Relaxed structures: F-43m SiC(100) on Pa-3 RuSe2(100)

4 cells of SiC(100) on 1 of RuSe2(100), with [01-1] along [010]; the film is strained by −3.2% and −3.2% in the plane and +2.3% along its normal. The learned potential PET-MAD placed the film on the substrate, for up to three pairs of terminations. DFT then relaxed up to 6 Å on each side of the interface, with the rest of the substrate held and the rest of the film rigid, and the same atoms of each slab alone.

The strained slab of F-43m SiC(100) alone (36 C and 36 Si atoms), relaxed in r2SCAN+rVV10:
72
Lattice="5.9569 0 0 0 5.9569 0 0 0 33.6" pbc="T T F"
C 4.314 3.817 6.848
C 0.286 0.838 6.887
Si 0.733 2.197 7.906
Si 3.942 2.484 7.912
Si 3.943 5.151 7.912
Si 0.735 5.437 7.907
C 2.339 2.324 8.905
C 2.34 5.311 8.905
C 5.315 2.33 9.131
C 5.316 5.304 9.131
Si 2.338 0.839 10.069
Si 2.34 3.817 10.066
Si 5.318 0.839 10.188
Si 5.317 3.817 10.192
C 0.876 0.839 11.242
C 3.8 0.839 11.24
C 0.879 3.817 11.239
C 3.801 3.817 11.243
Si 0.864 2.327 12.351
Si 3.815 2.329 12.351
Si 0.864 5.308 12.351
Si 3.815 5.306 12.351
C 2.339 2.328 13.461
C 5.318 2.328 13.461
C 2.339 5.306 13.461
C 5.318 5.306 13.461
Si 2.339 0.839 14.574
Si 5.318 0.839 14.574
Si 2.339 3.817 14.574
Si 5.318 3.817 14.574
C 0.85 0.839 15.686
C 3.829 0.839 15.686
C 0.85 3.817 15.686
C 3.829 3.817 15.686
Si 0.85 2.328 16.798
Si 3.829 2.328 16.798
Si 0.85 5.306 16.798
Si 3.829 5.306 16.798
C 2.339 2.328 17.91
C 5.318 2.328 17.91
C 2.339 5.306 17.91
C 5.318 5.306 17.91
Si 2.339 0.839 19.023
Si 5.318 0.839 19.023
Si 2.339 3.817 19.023
Si 5.318 3.817 19.023
C 0.85 0.839 20.135
C 3.829 0.839 20.135
C 0.85 3.817 20.135
C 3.829 3.817 20.135
Si 0.85 2.328 21.241
Si 3.829 2.328 21.241
Si 0.851 5.307 21.241
Si 3.828 5.307 21.241
C 2.339 2.329 22.355
C 5.317 2.33 22.355
C 2.339 5.308 22.355
C 5.318 5.307 22.355
Si 2.34 0.846 23.461
Si 5.318 0.835 23.458
Si 2.34 3.813 23.458
Si 5.318 3.824 23.461
C 0.847 0.84 24.581
C 3.832 0.839 24.581
C 0.853 3.818 24.581
C 3.825 3.818 24.581
Si 0.635 2.33 25.676
Si 4.039 2.329 25.673
Si 1.06 5.308 25.673
Si 3.613 5.308 25.676
C 5.316 2.362 26.838
C 2.337 5.34 26.838

The interface (36 C, 16 Ru, 32 Se and 36 Si atoms), relaxed in r2SCAN+rVV10:
120
Lattice="5.9569 0 0 0 5.9569 0 0 0 57.6" pbc="T T F"
Se 5.226 0.703 6.529
Se 3.707 3.687 6.527
Ru 5.888 2.888 7.349
Ru 3.046 5.866 7.351
Se 2.259 2.216 7.859
Se 0.719 5.192 7.861
Se 5.238 2.257 9.495
Se 3.7 5.235 9.496
Ru 0.002 0.006 10.19
Ru 2.982 2.984 10.189
Se 2.253 0.734 10.907
Se 0.727 3.71 10.906
Se 5.243 0.714 12.46
Se 3.692 3.692 12.46
Ru 2.978 0 13.174
Ru 0 2.978 13.174
Se 2.264 2.264 13.888
Se 0.714 5.243 13.888
Se 5.243 2.264 15.439
Se 3.692 5.243 15.439
Ru 0 0 16.153
Ru 2.978 2.978 16.153
Se 2.264 0.714 16.867
Se 0.714 3.692 16.867
Se 5.243 0.714 18.417
Se 3.692 3.692 18.417
Ru 2.978 0 19.131
Ru 0 2.978 19.131
Se 2.264 2.264 19.845
Se 0.714 5.243 19.845
Se 5.243 2.264 21.396
Se 3.692 5.243 21.396
Ru 0 0 22.11
Ru 2.978 2.978 22.11
Se 2.264 0.714 22.824
Se 0.714 3.692 22.824
Se 5.245 0.721 24.376
Se 3.693 3.7 24.379
Ru 2.983 0.005 25.095
Ru 0 2.983 25.081
Se 2.257 2.27 25.774
Se 0.724 5.247 25.773
Se 5.251 2.3 27.372
Se 3.711 5.273 27.393
Ru 0.036 0.03 28.068
Ru 2.967 3.021 28.095
Se 2.315 0.758 28.806
Se 0.669 3.718 28.799
Si 0.077 0.4 30.285
Si 3.368 3.368 30.265
C 0.311 1.287 31.872
C 3.316 2.542 31.883
C 3.319 4.265 31.863
C 0.319 5.527 31.887
Si 1.812 1.917 32.833
Si 1.818 4.9 32.832
Si 4.793 1.918 32.87
Si 4.796 4.895 32.866
C 1.889 0.431 33.97
C 4.72 0.428 33.989
C 1.746 3.41 33.965
C 4.867 3.409 33.989
Si 0.33 0.43 35.054
Si 3.301 0.432 35.133
Si 0.333 3.411 35.13
Si 3.303 3.41 35.054
C 0.33 1.905 36.201
C 3.304 1.937 36.203
C 0.33 4.915 36.202
C 3.304 4.883 36.202
Si 1.817 1.921 37.313
Si 4.796 1.921 37.313
Si 1.817 4.899 37.313
Si 4.796 4.899 37.313
C 1.817 0.432 38.425
C 4.796 0.432 38.425
C 1.817 3.41 38.425
C 4.796 3.41 38.425
Si 0.328 0.432 39.538
Si 3.306 0.432 39.538
Si 0.328 3.41 39.538
Si 3.306 3.41 39.538
C 0.328 1.921 40.65
C 3.306 1.921 40.65
C 0.328 4.899 40.65
C 3.306 4.899 40.65
Si 1.817 1.921 41.762
Si 4.796 1.921 41.762
Si 1.817 4.899 41.762
Si 4.796 4.899 41.762
C 1.817 0.432 42.874
C 4.796 0.432 42.874
C 1.817 3.41 42.874
C 4.796 3.41 42.874
Si 0.328 0.432 43.987
Si 3.306 0.432 43.987
Si 0.328 3.41 43.987
Si 3.306 3.41 43.987
C 0.314 1.921 45.095
C 3.323 1.921 45.095
C 0.345 4.899 45.095
C 3.292 4.899 45.095
Si 1.818 1.921 46.169
Si 4.797 1.921 46.242
Si 1.819 4.899 46.242
Si 4.797 4.899 46.169
C 4.798 0.359 47.322
C 1.819 0.504 47.323
C 1.819 3.338 47.322
C 4.798 3.483 47.323
Si 0.33 0.431 48.45
Si 3.309 0.432 48.451
Si 0.331 3.41 48.451
Si 3.308 3.409 48.45
C 3.954 1.921 49.425
C 5.641 1.921 49.421
C 0.976 4.9 49.425
C 2.662 4.899 49.421
Si 4.805 1.912 51.081
Si 1.826 4.891 51.081

The strained slab of F-43m SiC(100) alone (36 C and 36 Si atoms), relaxed in r2SCAN+rVV10:
72
Lattice="5.9569 0 0 0 5.9569 0 0 0 34.56" pbc="T T F"
Si 0.328 0.434 6.84
Si 3.307 3.413 6.84
C 0.333 1.253 8.51
C 3.312 2.591 8.509
C 3.312 4.232 8.51
C 0.333 5.57 8.509
Si 1.823 1.922 9.477
Si 4.801 1.922 9.477
Si 1.822 4.901 9.477
Si 4.801 4.901 9.477
C 1.9 0.434 10.607
C 4.724 0.433 10.607
C 1.745 3.412 10.607
C 4.878 3.411 10.607
Si 0.333 0.432 11.682
Si 3.312 3.411 11.682
Si 3.312 0.433 11.763
Si 0.334 3.411 11.763
C 0.333 1.905 12.832
C 3.312 1.939 12.832
C 0.333 4.917 12.832
C 3.312 4.884 12.832
Si 1.822 1.922 13.943
Si 4.801 1.922 13.943
Si 1.822 4.9 13.943
Si 4.801 4.9 13.943
C 1.822 0.432 15.055
C 4.801 0.432 15.055
C 1.822 3.411 15.055
C 4.801 3.411 15.055
Si 0.333 0.432 16.168
Si 3.312 0.432 16.168
Si 0.333 3.411 16.168
Si 3.312 3.411 16.168
C 0.333 1.922 17.28
C 3.312 1.922 17.28
C 0.333 4.9 17.28
C 3.312 4.9 17.28
Si 1.822 1.922 18.392
Si 4.801 1.922 18.392
Si 1.822 4.9 18.392
Si 4.801 4.9 18.392
C 1.822 0.432 19.505
C 4.801 0.432 19.505
C 1.822 3.411 19.505
C 4.801 3.411 19.505
Si 0.333 0.432 20.617
Si 3.312 0.432 20.617
Si 0.333 3.411 20.617
Si 3.312 3.411 20.617
C 0.319 1.921 21.725
C 3.329 1.921 21.725
C 0.35 4.9 21.725
C 3.298 4.9 21.725
Si 1.823 1.921 22.799
Si 4.802 4.9 22.799
Si 4.802 1.922 22.872
Si 1.824 4.9 22.872
C 4.803 0.36 23.952
C 1.824 0.505 23.953
C 1.824 3.338 23.952
C 4.803 3.483 23.953
Si 0.335 0.431 25.08
Si 3.315 0.432 25.081
Si 0.336 3.411 25.081
Si 3.313 3.41 25.08
C 3.96 1.922 26.055
C 5.646 1.921 26.051
C 0.981 4.9 26.055
C 2.667 4.9 26.051
Si 4.81 1.913 27.711
Si 1.832 4.891 27.711
